Relaxed structures: ZrGe2 on CdTe(001)

The contact is strained to fit the semiconductor's face, in one or more orientations, and the learned potential PET-MAD chose the terminations. DFT then relaxed each cell, with the semiconductor's middle held.

A periodic cell with two interfaces (Cd35Ge62Te41Zr40), relaxed in r2SCAN:
178
Lattice="4.6391 9.2781 0 -9.2781 4.6391 0 -3.2065 0.3349 42.034" pbc="T T T"
Cd -2.32 2.32 0
Cd -6.959 6.959 0
Cd -2.32 6.959 0
Cd 2.319 6.959 0
Cd -2.32 11.598 0
Te -6.959 4.639 1.64
Te -2.319 4.639 1.64
Te -6.959 9.278 1.64
Te -2.319 9.278 1.64
Te 2.32 9.278 1.64
Cd -9.278 4.639 3.28
Cd -4.639 4.639 3.28
Cd 0 4.639 3.28
Cd -4.639 9.278 3.28
Cd 0 9.278 3.28
Te -4.639 2.32 4.92
Te 0 2.32 4.92
Te -4.639 6.959 4.92
Te 0 6.959 4.92
Te -4.639 11.598 4.92
Cd -6.962 6.865 6.548
Cd 2.322 6.961 6.515
Cd -2.32 2.346 6.594
Cd -2.34 7.021 6.608
Cd -2.311 11.641 6.564
Te -7.142 9.274 8.142
Te 1.912 9.248 8.212
Te -2.043 9.336 8.247
Te -6.767 4.628 8.268
Te -2.42 4.601 8.362
Cd -9.381 4.699 8.867
Cd -4.607 9.502 9.138
Cd -0.249 6.246 9.421
Cd 0.26 8.551 10.995
Cd -2.094 4.098 11.229
Te -0.912 0.632 11.743
Te -5.383 2.838 11.654
Te -3.154 7.502 11.73
Te -4.342 11.021 11.695
Te -6.664 6.383 11.767
Te 1.472 5.206 11.888
Zr -3.211 1.706 13.214
Zr 0.289 2.899 13.204
Zr -7.785 4.051 13.155
Zr -4.357 5.195 13.197
Zr -0.835 6.434 13.159
Zr 2.621 7.558 13.207
Zr -5.475 8.679 13.194
Zr -1.97 9.857 13.175
Ge -1.445 2.317 15.329
Ge -3.757 3.474 15.327
Ge -6.073 4.635 15.332
Ge -0.283 4.649 15.318
Ge -8.396 5.801 15.323
Ge -2.589 5.801 15.308
Ge -4.915 6.946 15.336
Ge 0.88 6.961 15.329
Ge -7.239 8.108 15.338
Ge -1.431 8.113 15.319
Ge -3.746 9.283 15.325
Ge 2.044 9.279 15.336
Ge -6.061 10.44 15.331
Ge -0.276 10.431 15.339
Ge -2.596 11.588 15.312
Ge -4.909 12.75 15.319
Zr -2.019 4.06 17.548
Zr -5.496 2.895 17.564
Zr -10.134 5.216 17.564
Zr -6.659 6.377 17.558
Zr -3.175 7.535 17.558
Zr 0.302 8.693 17.559
Zr -7.821 9.857 17.557
Zr -4.333 11.015 17.552
Ge -3.178 1.737 18.374
Ge -7.817 4.055 18.37
Ge -4.338 5.217 18.373
Ge -0.861 6.376 18.374
Ge -8.982 7.539 18.372
Ge -5.497 8.698 18.372
Ge -2.017 9.854 18.374
Ge -6.656 12.173 18.374
Ge -1.443 2.317 20.12
Ge -6.079 4.637 20.117
Ge -2.603 5.799 20.119
Ge 0.88 6.954 20.116
Ge -7.241 8.121 20.114
Ge -3.758 9.277 20.116
Ge -0.28 10.435 20.12
Ge -4.917 12.756 20.12
Zr -3.764 3.477 20.927
Zr -0.284 4.639 20.924
Zr -8.401 5.799 20.916
Zr -4.92 6.96 20.921
Zr -1.442 8.115 20.925
Zr 2.04 9.273 20.921
Zr -6.08 10.437 20.929
Zr -2.595 11.596 20.927
Ge -3.182 1.73 23.15
Ge -2.035 4.054 23.147
Ge -10.136 5.215 23.146
Ge -6.669 6.39 23.139
Ge -8.992 7.533 23.148
Ge -3.189 7.539 23.149
Ge 0.303 8.687 23.135
Ge -7.825 9.856 23.142
Ge -5.5 2.9 23.155
Ge -7.814 4.068 23.151
Ge -4.354 5.224 23.151
Ge -0.873 6.372 23.151
Ge -5.5 8.701 23.16
Ge -2.017 9.856 23.16
Ge -4.331 11.02 23.151
Ge -6.65 12.178 23.156
Zr -1.456 2.326 25.354
Zr -6.112 4.709 25.364
Zr -2.653 5.768 25.363
Zr 0.878 6.973 25.358
Zr -7.276 8.098 25.356
Zr -3.759 9.302 25.374
Zr -0.24 10.368 25.358
Zr -4.861 12.754 25.364
Ge -0.306 4.656 26.174
Ge -1.502 8.072 26.202
Ge -6.122 10.425 26.181
Ge -3.895 3.407 26.315
Ge -4.985 6.979 26.333
Ge 2.217 9.29 26.387
Ge -2.392 11.686 26.367
Ge -8.434 5.798 26.462
Ge 0.299 8.627 27.827
Ge -4.292 11.111 27.785
Ge -2.073 3.982 27.887
Ge -7.887 9.809 27.984
Ge -3.229 7.531 28.092
Zr -4.506 5.171 28.428
Zr -3.224 1.681 28.462
Zr -5.586 8.649 28.521
Zr -1.996 9.896 28.489
Zr -6.619 12.135 28.535
Zr -7.772 4.213 28.575
Zr -9.006 7.409 28.621
Zr -0.951 6.303 28.712
Ge -6.623 6.418 29.665
Te -5.444 2.864 29.94
Te -10.35 5.141 30.1
Te -0.525 4.397 30.933
Te -1.036 8.487 30.921
Te -5.524 10.328 30.886
Cd -3.273 5.833 31.136
Cd -7.438 5.318 31.967
Cd 1.19 9.614 32.455
Cd -3.207 9.677 32.497
Cd -7.643 9.616 32.582
Te -3.232 2.847 33.605
Te -7.701 2.913 33.735
Te -3.305 7.179 33.805
Te -7.86 7.225 34.026
Te -7.79 11.987 34.078
Cd -5.382 2.658 35.434
Cd -10.37 7.278 35.436
Cd -5.507 7.277 35.544
Cd -0.992 7.287 35.485
Cd -5.319 11.955 35.488
Te -10.165 4.974 37.114
Te -5.526 4.974 37.114
Te -0.887 4.974 37.114
Te -5.526 9.613 37.114
Te -0.887 9.613 37.114
Cd -7.846 4.974 38.754
Cd -3.207 4.974 38.754
Cd -7.846 9.613 38.754
Cd -3.207 9.613 38.754
Cd 1.433 9.613 38.754
Te -3.207 2.654 40.394
Te -7.846 7.293 40.394
Te -3.207 7.293 40.394
Te -7.846 11.933 40.394
Te -3.207 11.933 40.394

A periodic cell with two interfaces (Cd35Ge48Te43Zr32), relaxed in r2SCAN:
158
Lattice="4.6391 9.2781 0 -9.2781 4.6391 0 -0.5565 1.7977 38.9408" pbc="T T T"
Cd -2.32 2.32 0
Cd -6.959 6.959 0
Cd -2.32 6.959 0
Cd 2.319 6.959 0
Cd -2.32 11.598 0
Te -6.959 4.639 1.64
Te -2.319 4.639 1.64
Te -6.959 9.278 1.64
Te -2.32 9.278 1.64
Te 2.319 9.278 1.64
Cd -4.639 4.639 3.28
Cd 0 4.639 3.28
Cd -4.639 9.278 3.28
Cd 0 9.278 3.28
Cd -4.639 13.917 3.28
Te 0 2.32 4.92
Te -4.639 6.959 4.92
Te 0 6.959 4.92
Te -4.639 11.598 4.92
Te 0 11.598 4.92
Cd -6.957 6.966 6.506
Cd -2.319 11.331 6.51
Cd -2.331 2.252 6.58
Cd 2.298 7.006 6.56
Cd -2.322 7.101 6.586
Te -6.8 4.535 7.963
Te -2.227 4.636 8.151
Te -6.994 9.279 8.155
Te -2.125 9.272 8.356
Te 2.261 9.261 8.373
Cd -4.452 13.815 9.508
Cd -4.592 5.129 9.643
Cd -4.585 9.489 9.632
Cd 0.032 4.206 9.879
Cd 1.705 9.442 11.278
Te -4.978 7.298 11.424
Te -8.789 6.42 11.556
Te -4.606 11.609 11.851
Te -5.613 3.49 11.972
Te 1.183 5.904 12.021
Te -2.2 4.635 12.101
Te -1.667 9.2 12.163
Zr -6.528 5.793 13.452
Zr -2.969 6.963 13.548
Zr 3.913 9.267 13.543
Zr 0.5 8.125 13.675
Zr -2.64 11.655 14.072
Zr -6.144 10.57 14.202
Zr -3.809 3.587 14.264
Zr -0.333 4.771 14.289
Ge -1.45 2.252 14.889
Ge -7.224 8.077 14.859
Ge -3.825 9.224 14.873
Ge -0.234 10.419 14.915
Ge -8.196 5.12 15.45
Ge -4.727 6.234 15.454
Ge -1.214 7.377 15.558
Ge 2.302 8.536 15.557
Ge -5.932 4.02 15.921
Ge -4.683 12.136 15.927
Ge -2.437 5.197 15.986
Ge 1.085 6.343 16
Ge -2.17 10.241 16.61
Ge 0.161 3.268 16.66
Ge -5.661 9.077 16.653
Ge 1.338 11.404 16.689
Zr -6.743 6.572 17.317
Zr -3.278 7.74 17.305
Zr 0.214 8.903 17.327
Zr 3.711 10.054 17.34
Zr -4.117 4.452 18.045
Zr -6.405 11.419 18.047
Zr -0.627 5.617 18.052
Zr -2.939 12.569 18.052
Ge -1.718 3.12 18.673
Ge -7.528 8.918 18.666
Ge -4.038 10.076 18.659
Ge -0.567 11.229 18.66
Ge -8.439 5.886 19.37
Ge -4.968 7.048 19.357
Ge -1.492 8.207 19.36
Ge 1.996 9.363 19.374
Ge -6.168 4.864 19.803
Ge -2.698 6.024 19.802
Ge 0.788 7.178 19.806
Ge -5.004 12.978 19.803
Ge -3.617 2.985 20.504
Ge -0.136 4.16 20.524
Ge -5.941 9.95 20.506
Ge -2.444 11.105 20.5
Zr -1.231 1.659 21.123
Zr -7.036 7.458 21.108
Zr -3.56 8.606 21.119
Zr -0.071 9.766 21.128
Zr -4.39 5.329 21.846
Zr -0.925 6.493 21.844
Zr 2.565 7.654 21.84
Zr -3.224 13.441 21.843
Ge -2.022 3.991 22.522
Ge 1.455 5.163 22.542
Ge -4.331 10.94 22.485
Ge -0.84 12.104 22.52
Ge -8.713 6.739 23.207
Ge -5.249 7.884 23.204
Ge -1.757 9.022 23.226
Ge 1.707 10.201 23.212
Ge -6.431 5.678 23.631
Ge -5.267 13.796 23.638
Ge -2.951 6.799 23.7
Ge 0.513 7.959 23.681
Ge -3.894 3.834 24.307
Ge -0.472 4.997 24.307
Ge -6.18 10.825 24.272
Ge -2.733 11.919 24.25
Zr -1.494 2.493 24.947
Zr -3.854 9.468 24.935
Zr -7.341 8.358 24.975
Zr -0.362 10.644 24.999
Zr -3.442 14.186 25.548
Zr -4.69 6.136 25.621
Zr 2.302 8.469 25.574
Zr -1.182 7.291 25.701
Te -8.84 7.12 27.149
Te -5.425 8.425 27.116
Te 1.227 6.395 27.237
Te -1.997 9.65 27.182
Te 1.597 10.717 27.241
Te -2.693 5.511 27.641
Cd -1.425 13.105 27.596
Cd -4.812 12.691 27.844
Cd -0.538 6.627 29.471
Cd -1.002 1.911 29.629
Cd -4.59 6.588 29.636
Te -5.268 4.011 30.551
Te -0.544 9.083 30.694
Te -5.252 13.29 30.674
Te -5.047 9.053 30.77
Te -0.554 4.25 31.02
Cd -2.868 13.404 32.323
Cd -3.049 4.114 32.405
Cd -7.271 8.729 32.413
Cd 1.638 8.725 32.37
Cd -2.764 8.754 32.388
Te -7.515 6.437 34.02
Te -2.876 6.437 34.02
Te 1.763 6.437 34.02
Te -2.876 11.076 34.02
Te 1.763 11.076 34.02
Cd -0.557 1.798 35.661
Cd -5.196 6.437 35.661
Cd -0.557 6.437 35.661
Cd -5.196 11.076 35.661
Cd -0.557 11.076 35.661
Te -5.196 4.117 37.301
Te -0.557 4.117 37.301
Te -5.196 8.756 37.301
Te -0.557 8.756 37.301
Te -5.196 13.395 37.301
